Relaxed structures from a DFT study of bis(1-dimethylamino-2-methyl-2-propoxo)tin adsorbed on α-cristobalite SiO2(101) with 4.9 single silanols per nm²

They can include metastable forms and reference structures, such as a clean host or a free molecule. Learned potentials proposed many of the starting structures, and made any amorphous part.

A slab (C12H44N2O66Si32Sn), relaxed in r2SCAN+rVV10 with the first 40 atoms held:
157
Lattice="12.8567 0 0 -2.0524 12.6918 0 0 0 32" pbc="T T F"
H 7.08 2.814 5
H 3.353 5.987 5
H -0.375 9.16 5
H 8.755 12.333 5
H 1.73 0.184 5.474
H 10.859 3.357 5.474
H 7.132 6.53 5.474
H 3.405 9.703 5.474
O 5.86 1.102 6.332
O 2.133 4.275 6.332
O 11.262 7.448 6.332
O 7.535 10.621 6.332
Si 6.589 2.542 6.355
Si 2.862 5.715 6.355
Si -0.866 8.888 6.355
Si 8.264 12.061 6.355
Si 2.254 0.294 6.843
O 9.267 0.518 6.773
Si 11.383 3.467 6.843
O 5.539 3.691 6.773
Si 7.656 6.64 6.843
O 1.812 6.864 6.773
Si 3.929 9.813 6.843
O 10.941 10.037 6.773
O 0 2.816 6.898
O 9.129 5.989 6.898
O 5.402 9.162 6.898
O 1.675 12.335 6.898
Si 5.232 0.017 7.345
O 2.383 1.84 7.29
Si 1.505 3.19 7.345
O 11.512 5.013 7.29
Si 10.634 6.363 7.345
O 7.785 8.186 7.29
Si 6.907 9.536 7.345
O 4.058 11.358 7.29
O 7.806 2.577 7.414
O 4.078 5.75 7.414
O 0.351 8.923 7.414
O 9.48 12.096 7.414
Si 1.648 8.063 7.848
Si 9.107 1.718 7.851
O 10.406 2.676 7.864
Si 5.379 4.895 7.855
O 6.682 5.848 7.864
O 2.952 9.017 7.865
Si 10.78 11.238 7.85
O -0.775 12.194 7.863
O 5.243 0.649 8.835
O 1.529 3.832 8.822
O 10.626 7.003 8.829
O 6.962 10.166 8.82
O 8.929 1.128 9.344
O 1.427 7.47 9.334
O 10.592 10.661 9.346
O 5.194 4.355 9.368
O 0.042 2.187 10.233
O 5.452 8.544 10.247
Si 4.591 0.408 10.291
Si 0.846 3.592 10.257
O 9.188 5.382 10.304
Si 9.978 6.798 10.291
Si 6.268 9.945 10.251
O 1.736 11.693 10.263
O 5.257 11.177 10.505
O -0.162 4.808 10.587
O 8.979 8.014 10.643
O 3.6 1.63 10.657
Si 9.389 1.355 10.879
Si 5.658 4.572 10.906
Si 1.931 7.677 10.857
Si 11.073 10.889 10.875
O 3.402 7.052 11.052
O -0.326 10.243 11.122
O 10.86 0.752 11.164
O 9.491 2.925 11.23
O 7.119 3.939 11.167
O 2.063 9.246 11.216
O -1.648 12.461 11.223
O 5.773 6.13 11.322
O 5.746 0.376 11.428
Si 12.412 1.132 11.371
O 2.001 3.595 11.388
Si 8.672 4.306 11.403
O 11.165 6.804 11.391
Si 4.921 7.502 11.374
O 7.405 9.962 11.396
Si 1.22 10.616 11.364
Si -0.385 5.925 11.742
Si 5.044 12.21 11.734
O 8.326 0.581 11.827
Si 3.338 2.775 11.776
O 4.6 3.786 11.848
O 0.896 6.909 11.837
Si 8.753 9.149 11.79
O 10.011 10.159 11.843
O -0.2 1.803 12.84
O 5.13 8.158 12.848
O 8.87 4.895 12.904
O 1.411 11.226 12.86
H 5.008 9.114 12.952
O 4.856 11.32 13.061
H 2.311 11.485 13.099
H 0.711 1.767 13.163
O 2.973 2.139 13.226
H 9.768 5.136 13.167
O -0.723 5.191 13.157
H -0.407 4.288 13.269
O 8.6 8.51 13.268
H 7.771 8.055 13.448
H 6.313 2.62 13.593
H 3.595 1.554 13.687
H 7.385 12.406 13.895
H 5.072 11.695 14.006
H 8.253 1.7 14.138
H 7.092 4.025 14.347
C 6.405 3.19 14.518
H 5.42 3.577 14.783
H 3.187 9.702 14.825
C 7.518 12.357 14.976
H 1.03 10.519 15.116
H 10.492 0.196 15.229
C 8.202 1.721 15.228
H 7.637 11.311 15.263
O 5.149 12.232 15.363
Sn 5.313 0.44 15.599
N 6.894 2.31 15.595
H 9.019 2.361 15.583
C 8.379 0.271 15.714
C 3.405 9.787 15.891
H 4.462 10.011 16.015
C 1.181 10.594 16.192
H 3.164 8.829 16.37
N 2.598 10.874 16.465
H 0.548 11.388 16.575
H 7.603 3.953 16.719
H 0.881 9.649 16.663
C 6.956 3.076 16.848
H 5.953 3.405 17.118
C 8.602 0.151 17.221
H 9.456 0.753 17.541
H 6.759 11.799 17.464
H 2.794 0.367 17.589
O 5.391 0.686 17.616
H 7.332 2.455 17.653
H 7.712 0.45 17.773
C 2.879 11.03 17.902
H 3.941 10.813 18.036
C 2.66 12.461 18.442
H 2.306 10.295 18.485
C 3.239 0.179 18.567
H 3.184 1.115 19.125
H 0.588 12.12 19.089
H 4.356 12.248 19.773
C 3.3 12.517 19.83
H 5.277 0.842 20.219
H 2.802 11.841 20.529

A slab (C12H44N2O66Si32Sn), relaxed in r2SCAN+rVV10 with the first 40 atoms held:
157
Lattice="12.8567 0 0 -2.0524 12.6918 0 0 0 32" pbc="T T F"
H 7.08 2.814 5
H 3.353 5.987 5
H -0.375 9.16 5
H 8.755 12.333 5
H 1.73 0.184 5.474
H 10.859 3.357 5.474
H 7.132 6.53 5.474
H 3.405 9.703 5.474
O 5.86 1.102 6.332
O 2.133 4.275 6.332
O 11.262 7.448 6.332
O 7.535 10.621 6.332
Si 6.589 2.542 6.355
Si 2.862 5.715 6.355
Si -0.866 8.888 6.355
Si 8.264 12.061 6.355
Si 2.254 0.294 6.843
O 9.267 0.518 6.773
Si 11.383 3.467 6.843
O 5.539 3.691 6.773
Si 7.656 6.64 6.843
O 1.812 6.864 6.773
Si 3.929 9.813 6.843
O 10.941 10.037 6.773
O 0 2.816 6.898
O 9.129 5.989 6.898
O 5.402 9.162 6.898
O 1.675 12.335 6.898
Si 5.232 0.017 7.345
O 2.383 1.84 7.29
Si 1.505 3.19 7.345
O 11.512 5.013 7.29
Si 10.634 6.363 7.345
O 7.785 8.186 7.29
Si 6.907 9.536 7.345
O 4.058 11.358 7.29
O 7.806 2.577 7.414
O 4.078 5.75 7.414
O 0.351 8.923 7.414
O 9.48 12.096 7.414
Si 1.647 8.066 7.844
Si 9.104 1.72 7.856
O 10.409 2.671 7.865
Si 5.372 4.893 7.851
O 6.681 5.841 7.867
O 2.955 9.015 7.865
Si 10.782 11.237 7.853
O -0.774 12.195 7.863
O 5.278 0.659 8.82
O 1.541 3.845 8.819
O 10.66 6.964 8.842
O 6.957 10.149 8.838
O 5.129 4.333 9.347
O 1.395 7.503 9.332
O 8.906 1.167 9.365
O 10.619 10.657 9.354
O 0.134 2.136 10.2
O 1.828 11.614 10.206
Si 4.641 0.352 10.262
Si 0.899 3.564 10.267
O 9.269 5.291 10.329
Si 10.057 6.705 10.315
O 5.578 8.438 10.275
Si 6.337 9.868 10.298
O 3.594 1.524 10.629
O 5.286 11.046 10.639
O -0.125 4.745 10.656
O 9.039 7.913 10.663
Si 1.975 7.659 10.831
Si 9.406 1.329 10.897
Si 5.661 4.475 10.866
O 3.442 7 10.894
Si -1.734 10.863 10.88
O 7.134 3.836 10.977
O 10.902 0.749 11.074
O -0.258 10.251 11.119
Si 12.447 1.115 11.338
Si 4.941 7.397 11.346
O 2.131 9.213 11.265
O -1.626 12.428 11.26
O 5.808 0.357 11.378
O 9.468 2.867 11.386
O 2.075 3.546 11.378
Si 8.637 4.264 11.414
O 5.773 6.013 11.353
O 11.239 6.731 11.415
O 7.503 9.889 11.421
Si 1.298 10.594 11.355
O 8.411 0.463 11.847
Si 3.376 2.667 11.752
O 4.661 3.645 11.839
Si -0.288 5.89 11.8
O 0.977 6.892 11.834
Si 8.84 9.051 11.797
O 10.083 10.091 11.847
Si 5.06 12.174 11.785
O -0.212 1.815 12.797
O 5.007 8.015 12.843
O 1.53 11.297 12.814
O 8.709 4.975 12.858
H 4.827 8.954 12.969
H 0.702 1.965 13.073
H 2.442 11.275 13.141
O 3.041 1.956 13.183
O 4.722 11.476 13.197
H 3.298 1.03 13.263
O -0.384 5.24 13.276
H 8.636 7.404 13.271
O 8.704 8.368 13.264
H 6.526 2.6 13.387
H 11.956 4.434 13.369
H 8.384 4.433 13.662
H 5.456 11.385 13.907
H 10.16 3.017 14.019
H 7.88 1.686 14.077
H 5.985 4.731 14.149
C 7.07 2.37 14.304
Sn 8.188 12.656 14.55
H 10.175 10.204 14.769
O 6.625 11.319 14.843
N 7.604 3.61 14.877
H 6.212 8.707 14.94
H 6.386 1.868 15.006
C 10.554 3.225 15.016
H 11.556 2.792 15.082
H 10.636 4.309 15.131
C 6.501 4.552 15.093
H 6.895 5.502 15.458
H 8.294 9.373 15.547
H 4.752 9.54 15.501
C 10.317 10.66 15.749
H -1.824 11.477 15.662
H 5.773 4.165 15.82
C 5.778 9.274 15.763
O 9.45 1.244 15.933
C 6.587 10.538 16.034
C 9.657 2.633 16.099
C 8.304 3.376 16.148
N 9.03 11.184 16.247
C 8.03 10.092 16.324
H 10.718 9.907 16.437
H 8.488 4.362 16.582
H 5.739 8.637 16.651
H 7.647 2.823 16.84
H 4.878 11.486 16.921
C 5.933 11.339 17.162
H 8.103 9.593 17.299
H 6.381 12.327 17.255
H 9.973 12.652 17.41
H 11.261 2.3 17.499
C 10.314 2.84 17.469
C 9.239 11.855 17.537
H 10.514 3.895 17.671
H 8.313 12.299 17.886
H 5.995 10.805 18.114
H 9.67 2.445 18.258
H 9.616 11.141 18.279

A slab (C12H44N2O66Si32Sn), relaxed in r2SCAN+rVV10 with the first 40 atoms held:
157
Lattice="12.8567 0 0 -2.0524 12.6918 0 0 0 32" pbc="T T F"
H 7.08 2.814 5
H 3.353 5.987 5
H -0.375 9.16 5
H 8.755 12.333 5
H 1.73 0.184 5.474
H 10.859 3.357 5.474
H 7.132 6.53 5.474
H 3.405 9.703 5.474
O 5.86 1.102 6.332
O 2.133 4.275 6.332
O 11.262 7.448 6.332
O 7.535 10.621 6.332
Si 6.589 2.542 6.355
Si 2.862 5.715 6.355
Si -0.866 8.888 6.355
Si 8.264 12.061 6.355
Si 2.254 0.294 6.843
O 9.267 0.518 6.773
Si 11.383 3.467 6.843
O 5.539 3.691 6.773
Si 7.656 6.64 6.843
O 1.812 6.864 6.773
Si 3.929 9.813 6.843
O 10.941 10.037 6.773
O 0 2.816 6.898
O 9.129 5.989 6.898
O 5.402 9.162 6.898
O 1.675 12.335 6.898
Si 5.232 0.017 7.345
O 2.383 1.84 7.29
Si 1.505 3.19 7.345
O 11.512 5.013 7.29
Si 10.634 6.363 7.345
O 7.785 8.186 7.29
Si 6.907 9.536 7.345
O 4.058 11.358 7.29
O 7.806 2.577 7.414
O 4.078 5.75 7.414
O 0.351 8.923 7.414
O 9.48 12.096 7.414
Si 1.645 8.066 7.846
Si 10.781 11.237 7.849
Si 9.107 1.722 7.857
O 10.41 2.673 7.864
Si 5.375 4.893 7.855
O 6.681 5.845 7.864
O 2.954 9.015 7.865
O -0.775 12.195 7.863
O 5.266 0.645 8.83
O 1.503 3.83 8.828
O 10.698 6.992 8.818
O 6.939 10.147 8.842
O 1.394 7.504 9.336
O 10.603 10.644 9.34
O 8.924 1.181 9.373
O 5.162 4.342 9.36
O 9.209 5.353 10.247
O 1.757 11.648 10.225
Si 4.596 0.373 10.267
O 0.083 2.177 10.284
Si 0.863 3.599 10.29
Si 10.015 6.76 10.251
O 5.485 8.497 10.285
Si 6.306 9.894 10.302
O 8.998 7.986 10.506
O 3.579 1.574 10.615
O 5.305 11.117 10.647
O -0.145 4.801 10.662
Si 1.935 7.678 10.847
Si 9.398 1.387 10.91
Si 5.658 4.511 10.893
Si 11.078 10.855 10.872
O 3.396 7.011 10.957
O 7.139 3.905 11.066
O -0.307 10.239 11.13
O 10.863 0.759 11.158
O -1.669 12.423 11.234
O 9.496 2.941 11.34
O 5.756 6.063 11.346
O 2.097 9.239 11.259
O 5.748 0.356 11.403
Si 12.42 1.114 11.394
O 2.056 3.595 11.383
Si 8.666 4.328 11.385
O 11.163 6.78 11.384
Si 4.902 7.431 11.36
O 7.451 9.87 11.445
Si 1.243 10.608 11.363
Si 8.801 9.009 11.748
Si 3.354 2.71 11.75
O 4.639 3.686 11.843
Si -0.366 5.947 11.797
O 0.913 6.933 11.846
O 10.022 10.087 11.823
Si 5.051 12.25 11.775
O 8.351 0.583 11.855
O 1.456 11.295 12.831
O -0.236 1.715 12.889
O 8.894 4.991 12.852
O 4.994 8.048 12.863
H 8.76 5.947 12.96
H 4.802 8.985 12.979
O 8.699 8.098 13.065
H 0.662 1.954 13.153
O 3.005 1.991 13.171
H 2.358 11.273 13.176
O 4.717 11.549 13.208
H 3.285 1.075 13.273
O -0.543 5.324 13.278
H 11.458 4.923 13.463
H 8.048 12.297 13.677
H 5.426 11.234 13.801
H 11.107 9.274 13.882
H 8.824 8.508 13.997
H 9.952 11.272 14.166
H 10.933 0.958 14.466
C 10.223 0.139 14.621
H 6.735 6.752 14.643
H 9.255 0.55 14.914
C 11.234 9.191 14.961
H 4.643 7.547 15.117
H 11.318 8.134 15.218
H -0.687 9.685 15.234
C 9.922 11.277 15.258
O 8.861 9.124 15.355
Sn 7.004 10.065 15.613
H 10.768 11.884 15.607
C 6.993 6.732 15.703
C 10.06 9.814 15.714
N 8.642 11.9 15.66
H 8.066 6.874 15.808
H 6.702 5.761 16.122
C 4.84 7.636 16.183
N 6.283 7.826 16.388
H 4.277 8.476 16.578
H 4.501 6.721 16.686
H 11.473 0.787 16.831
C 8.744 12.621 16.936
H 9.808 0.284 17.227
C 10.291 9.657 17.217
H 10.477 8.603 17.436
H 11.162 10.231 17.543
O 7.097 10.248 17.639
H 9.104 11.961 17.717
C 6.654 7.884 17.811
H 4.514 9.958 17.813
H 9.414 9.966 17.781
H 7.719 7.65 17.86
H 6.108 7.117 18.379
C 6.485 9.278 18.456
C 5.03 9.679 18.731
H 4.467 8.885 19.227
H 5.025 10.559 19.376
H 8.276 8.963 19.64
C 7.233 9.241 19.792
H 7.202 10.232 20.245
H 6.777 8.53 20.485

A slab (C12H44N2O66Si32Sn), relaxed in r2SCAN+rVV10 with the first 40 atoms held:
157
Lattice="12.8567 0 0 -2.0524 12.6918 0 0 0 32" pbc="T T F"
H 7.08 2.814 5
H 3.353 5.987 5
H -0.375 9.16 5
H 8.755 12.333 5
H 1.73 0.184 5.474
H 10.859 3.357 5.474
H 7.132 6.53 5.474
H 3.405 9.703 5.474
O 5.86 1.102 6.332
O 2.133 4.275 6.332
O 11.262 7.448 6.332
O 7.535 10.621 6.332
Si 6.589 2.542 6.355
Si 2.862 5.715 6.355
Si -0.866 8.888 6.355
Si 8.264 12.061 6.355
Si 2.254 0.294 6.843
O 9.267 0.518 6.773
Si 11.383 3.467 6.843
O 5.539 3.691 6.773
Si 7.656 6.64 6.843
O 1.812 6.864 6.773
Si 3.929 9.813 6.843
O 10.941 10.037 6.773
O 0 2.816 6.898
O 9.129 5.989 6.898
O 5.402 9.162 6.898
O 1.675 12.335 6.898
Si 5.232 0.017 7.345
O 2.383 1.84 7.29
Si 1.505 3.19 7.345
O 11.512 5.013 7.29
Si 10.634 6.363 7.345
O 7.785 8.186 7.29
Si 6.907 9.536 7.345
O 4.058 11.358 7.29
O 7.806 2.577 7.414
O 4.078 5.75 7.414
O 0.351 8.923 7.414
O 9.48 12.096 7.414
Si 9.106 1.72 7.849
O 10.408 2.675 7.865
Si 5.379 4.893 7.853
O 6.681 5.849 7.863
Si 1.65 8.063 7.851
O 2.952 9.02 7.864
Si 10.78 11.24 7.854
O -0.774 12.193 7.863
O 5.224 0.654 8.831
O 1.513 3.806 8.833
O 10.664 7.014 8.818
O 6.931 10.18 8.822
O 8.908 1.147 9.344
O 1.462 7.465 9.34
O 5.207 4.329 9.358
O 10.585 10.681 9.357
O 9.245 5.312 10.222
O 5.45 8.512 10.206
Si 4.557 0.437 10.286
O 0.085 2.163 10.329
Si 0.866 3.579 10.291
Si 9.991 6.751 10.252
Si 6.244 9.922 10.252
O 1.696 11.724 10.275
O 3.574 1.665 10.643
O -0.153 4.801 10.596
O 8.937 7.93 10.58
O 5.224 11.124 10.591
Si 9.394 1.336 10.876
Si 5.686 4.552 10.89
Si 1.932 7.702 10.871
Si 11.042 10.867 10.9
O 10.856 0.71 11.112
O 7.159 3.947 11.146
O 3.401 7.091 11.139
O -0.348 10.242 11.149
O 2.047 9.275 11.199
O 9.513 2.897 11.283
O 5.8 6.121 11.261
O -1.711 12.413 11.345
O 5.736 0.417 11.395
O 2.039 3.645 11.398
Si 8.712 4.294 11.371
O 11.145 6.794 11.386
Si 4.945 7.485 11.362
O 7.394 9.918 11.39
Si 1.2 10.639 11.378
Si 12.388 1.123 11.454
Si -0.386 5.929 11.733
Si 8.714 9.051 11.732
Si 5.006 12.248 11.735
O 8.326 0.555 11.808
Si 3.366 2.799 11.794
O 0.876 6.935 11.831
O 9.989 10.038 11.815
O 4.646 3.783 11.85
O 8.96 5 12.826
O 5.168 8.197 12.815
O -0.237 1.846 12.874
O 1.39 11.235 12.873
H 9.885 5.009 13.118
O 8.39 8.289 13.141
O -0.745 5.212 13.152
H 8.653 7.361 13.193
H 6.073 8.16 13.155
H 2.281 11.47 13.157
O 4.715 11.54 13.174
O 3.186 2.156 13.267
H -0.346 4.349 13.322
H 4.992 10.621 13.272
H 2.322 1.77 13.446
H 12.374 1.447 13.788
H -1.522 9.518 13.779
H 8.323 1.353 14.059
H 9.943 2.05 14.069
H -0.582 11.616 14.309
C 9.068 1.839 14.683
C 11.223 9.29 14.837
H 11.241 3.486 14.922
Sn 8.833 11.831 14.948
H 10.376 8.621 14.956
H 8.658 2.786 15.06
O 12.038 0.896 15.171
H -0.724 8.78 15.184
H 0.113 3.344 15.309
C -0.685 11.405 15.373
N 11.013 10.533 15.59
C 11.956 3.238 15.705
H 0.242 10.919 15.709
H 5.549 12.621 15.705
N 9.43 0.945 15.787
H 8.535 8.974 15.791
H -0.827 12.342 15.903
C 11.758 1.814 16.223
C 8.217 0.443 16.444
H 11.835 3.963 16.513
C 10.313 1.599 16.76
H 7.633 1.266 16.877
C 8.594 8.967 16.881
O 8.675 11.377 16.941
C 10.799 10.27 17.021
H 0.897 1.756 17.057
H 9.88 2.561 17.072
H 9.089 8.044 17.196
H 6.454 12.434 17.225
H 7.571 8.959 17.262
H 11.323 9.353 17.326
C -0.13 1.576 17.381
C 9.308 10.214 17.414
H 10.353 0.938 17.624
H -1.619 11.099 17.579
H 12.633 0.547 17.731
H -0.347 2.246 18.216
C 9.229 10.225 18.94
H 8.183 10.217 19.25
H 9.696 11.13 19.334
H 9.726 9.355 19.376

The free adsorbate (C12H28N2O2Sn), relaxed in r2SCAN+rVV10:
45
C12H28N2O2Sn
Sn 0.464 -0.016 -1.4
O -1.005 -1.287 -0.732
C -0.73 -2.269 0.231
C -1.758 -3.393 0.077
C -0.849 -1.675 1.641
C 0.655 -2.887 -0.058
N 1.719 -1.892 -0.282
C 2.422 -1.531 0.953
C 2.696 -2.389 -1.256
H -1.723 -3.798 -0.936
H -1.582 -4.202 0.791
H -2.757 -2.992 0.249
H -1.89 -1.389 1.81
H -0.242 -0.775 1.728
H -0.563 -2.393 2.415
H 0.954 -3.591 0.732
H 0.548 -3.454 -0.986
H 3.126 -0.727 0.745
H 2.966 -2.401 1.349
H 1.72 -1.169 1.695
H 2.202 -2.587 -2.207
H 3.178 -3.31 -0.903
H 3.464 -1.632 -1.416
O 0.889 0.896 0.402
C 0.405 2.19 0.634
C 1.296 3.221 -0.073
C 0.455 2.456 2.141
C -1.082 2.259 0.215
N -1.348 1.758 -1.142
C -1.23 2.799 -2.164
C -2.683 1.158 -1.226
H 2.281 3.211 0.398
H 1.444 2.962 -1.122
H 0.893 4.235 -0.011
H -0.154 1.724 2.673
H 0.097 3.459 2.388
H 1.485 2.362 2.486
H -1.618 1.601 0.901
H -1.485 3.276 0.335
H -1.998 3.573 -2.024
H -0.253 3.27 -2.126
H -1.36 2.352 -3.15
H -2.845 0.783 -2.237
H -3.462 1.899 -0.996
H -2.742 0.315 -0.542
